Relaxed structures: P-6m2 InSe(0001) on P-62m CaAgP(10-10)

2 cells of InSe(0001) on 1 of CaAgP(10-10), with [1-210] along [0001]; the film is strained by +3.6% and +0.4% in the plane and −1.3% along its normal. The learned potential PET-MAD placed the film on the substrate, for up to three pairs of terminations. DFT then relaxed up to 6 Å on each side of the interface, with the rest of the substrate held and the rest of the film rigid, and the same atoms of each slab alone.

The interface (12 Ag, 12 Ca, 16 In, 12 P and 16 Se atoms), relaxed in r2SCAN+rVV10:
68
Lattice="4.1728 0 0 0 7.004 0 0 0 69.12" pbc="T T F"
P 0.003 0.016 6.926
Ca 4.172 2.828 6.935
Ag 2.088 5.462 7.076
Ag 2.083 0.912 8.402
P 2.087 3.493 8.806
Ca 4.172 5.591 9.41
Ca 4.172 2.028 10.437
P 2.086 7.003 10.947
Ag 2.086 4.381 11.416
Ag 2.086 1.744 12.939
P 0 3.502 12.939
Ca 0 6.391 12.939
Ag 2.086 4.381 14.462
P 2.086 0 14.961
Ca 0 2.057 15.441
Ca 0 5.559 16.503
P 2.086 3.502 16.983
Ag 2.086 0.879 17.482
P 0 0 19.005
Ca 0 2.889 19.005
Ag 2.086 5.245 19.005
Ag 2.086 0.879 20.528
P 2.086 3.502 21.027
Ca 0 5.559 21.507
Ca 0 2.057 22.568
P 2.086 0 23.049
Ag 2.086 4.381 23.547
Ag 2.086 1.746 25.048
P 0 3.519 25.017
Ca 0 6.394 25.098
Ag 2.086 4.41 26.565
P 2.086 6.977 27.142
Ca 4.172 2.14 27.498
Ca 4.172 5.423 28.836
P 2.086 3.533 28.989
Ag 2.085 1.06 29.415
Se 4.165 4.119 31.835
Se 2.078 0.592 31.997
In 2.078 3.05 33.116
In 4.164 6.382 33.219
In 2.078 2.963 35.94
In 4.165 6.462 36.002
Se 2.078 0.598 37.184
Se 4.164 4.1 37.184
Se 2.08 2.941 40.282
Se 4.166 6.443 40.282
In 4.166 1.797 41.505
In 2.079 5.299 41.505
In 4.167 1.804 44.297
In 2.08 5.306 44.297
Se 2.08 2.946 45.518
Se 4.166 6.449 45.518
Se 2.079 0.594 48.615
Se 4.165 4.096 48.615
In 2.078 2.953 49.838
In 4.165 6.455 49.838
In 2.079 2.96 52.63
In 4.165 6.462 52.63
Se 2.078 0.598 53.852
Se 4.164 4.1 53.852
Se 2.08 2.941 56.95
Se 4.166 6.443 56.95
In 4.166 1.797 58.173
In 2.079 5.299 58.173
In 0.002 1.803 60.965
In 2.089 5.305 60.965
Se 2.088 2.944 62.19
Se 0.002 6.446 62.19

The strained slab of P-6m2 InSe(0001) alone (16 In and 16 Se atoms), relaxed in r2SCAN+rVV10:
32
Lattice="4.1728 0 0 0 7.004 0 0 0 44.8" pbc="T T F"
Se 2.079 0.581 7.275
Se 4.165 4.083 7.276
In 2.079 2.941 8.5
In 4.166 6.444 8.499
In 2.074 2.937 11.299
In 4.161 6.439 11.299
Se 2.074 0.576 12.519
Se 4.16 4.078 12.519
Se 2.076 2.919 15.617
Se 4.162 6.421 15.617
In 4.162 1.775 16.84
In 2.075 5.277 16.84
In 4.163 1.782 19.632
In 2.076 5.284 19.632
Se 2.076 2.924 20.853
Se 4.162 6.426 20.853
Se 2.075 0.571 23.951
Se 4.161 4.073 23.951
In 2.074 2.931 25.173
In 4.161 6.433 25.173
In 2.075 2.938 27.965
In 4.161 6.439 27.965
Se 2.074 0.576 29.187
Se 4.16 4.078 29.187
Se 2.076 2.919 32.285
Se 4.162 6.421 32.285
In 4.162 1.775 33.508
In 2.075 5.277 33.508
In 4.171 1.781 36.301
In 2.085 5.283 36.301
Se 2.084 2.921 37.525
Se 4.17 6.423 37.525

The interface (12 Ag, 12 Ca, 16 In, 12 P and 16 Se atoms), relaxed in r2SCAN+rVV10:
68
Lattice="4.1728 0 0 0 7.004 0 0 0 69.12" pbc="T T F"
Ca 4.171 1.841 6.726
P 2.083 0.095 7.179
Ag 2.081 4.626 7.814
P 0 3.505 9.105
Ca 4.17 6.436 9.135
Ag 2.085 1.778 9.202
Ag 2.085 4.391 10.717
P 2.085 0.011 11.22
Ca 0 2.057 11.667
Ca 0 5.559 12.729
P 2.086 3.502 13.209
Ag 2.086 0.879 13.708
P 0 0 15.231
Ca 0 2.889 15.231
Ag 2.086 5.245 15.231
Ag 2.086 0.879 16.754
P 2.086 3.502 17.253
Ca 0 5.559 17.733
Ca 0 2.057 18.794
P 2.086 0 19.274
Ag 2.086 4.381 19.773
Ag 2.086 1.744 21.296
P 0 3.502 21.296
Ca 0 6.391 21.296
Ag 2.086 4.381 22.819
P 2.086 0 23.318
Ca 0 2.057 23.799
Ca 0.002 5.555 24.877
P 2.089 3.504 25.323
Ag 2.088 0.862 25.816
Ca 0.006 2.913 27.38
Ag 2.092 5.298 27.352
P 0.006 6.999 27.448
Ag 2.094 1.1 28.746
P 2.095 3.592 29.293
Ca 0.008 5.364 29.869
Se 0.026 3.243 32.135
Se 2.111 6.695 32.08
In 0.024 0.895 33.373
In 2.113 4.309 33.403
In 0.03 0.944 36.204
In 2.116 4.457 36.189
Se 0.03 3.309 37.408
Se 2.116 6.811 37.408
Se 0.031 0.967 40.507
Se 2.118 4.469 40.507
In 2.117 2.111 41.73
In 0.031 5.613 41.73
In 2.118 2.103 44.521
In 0.032 5.605 44.521
Se 0.031 0.961 45.743
Se 2.118 4.463 45.743
Se 0.03 3.314 48.84
Se 2.117 6.816 48.84
In 0.03 0.954 50.063
In 2.116 4.456 50.063
In 0.03 0.948 52.854
In 2.117 4.45 52.854
Se 0.03 3.309 54.076
Se 2.116 6.811 54.076
Se 0.031 0.967 57.175
Se 2.118 4.469 57.175
In 2.117 2.111 58.398
In 0.031 5.613 58.398
In 2.127 2.104 61.19
In 0.04 5.606 61.19
Se 0.04 0.964 62.414
Se 2.126 4.466 62.414

The interface (12 Ag, 12 Ca, 16 In, 12 P and 16 Se atoms), relaxed in r2SCAN+rVV10:
68
Lattice="4.1728 0 0 0 7.004 0 0 0 69.12" pbc="T T F"
Ag 2.085 1.207 6.957
P 2.087 3.642 7.222
Ca 0.001 5.488 7.482
Ca 4.171 2.212 8.765
P 2.086 6.979 9.166
Ag 2.081 4.417 9.713
Ag 2.087 1.753 11.214
Ca 4.172 6.405 11.183
P 0.002 3.528 11.28
Ag 2.086 4.381 12.725
P 2.086 0 13.224
Ca 0 2.057 13.704
Ca 0 5.559 14.765
P 2.086 3.502 15.246
Ag 2.086 0.879 15.745
P 0 0 17.268
Ca 0 2.889 17.268
Ag 2.086 5.245 17.268
Ag 2.086 0.879 18.791
P 2.086 3.502 19.29
Ca 0 5.559 19.77
Ca 0 2.057 20.831
P 2.086 0 21.311
Ag 2.086 4.381 21.811
Ag 2.086 1.744 23.333
P 0 3.502 23.333
Ca 0 6.391 23.333
Ag 2.095 4.374 24.838
P 2.095 0.005 25.307
Ca 0.012 2.038 25.862
Ca 0.018 5.565 26.843
P 2.108 3.508 27.493
Ag 2.109 0.94 27.824
P 0.028 0.098 29.208
Ag 2.137 5.508 29.175
Ca 0.033 2.874 29.431
Se 2.643 1.648 31.918
Se 0.648 5.024 31.927
In 0.552 0.442 33.09
In 2.708 3.953 33.261
In 0.645 0.42 35.943
In 2.742 3.933 36.017
Se 2.735 1.565 37.193
Se 0.648 5.067 37.193
Se 0.65 0.406 40.291
Se 2.736 3.908 40.291
In 0.65 2.764 41.514
In 2.736 6.266 41.514
In 0.651 2.771 44.305
In 2.737 6.273 44.305
Se 0.65 0.411 45.527
Se 2.736 3.914 45.527
Se 2.735 1.56 48.624
Se 0.649 5.062 48.624
In 0.648 0.418 49.847
In 2.735 3.92 49.847
In 0.649 0.425 52.638
In 2.736 3.927 52.638
Se 2.735 1.565 53.861
Se 0.648 5.067 53.861
Se 0.65 0.406 56.959
Se 2.736 3.908 56.959
In 0.65 2.764 58.182
In 2.736 6.266 58.182
In 0.659 2.77 60.974
In 2.745 6.272 60.974
Se 0.658 0.409 62.199
Se 2.745 3.911 62.199
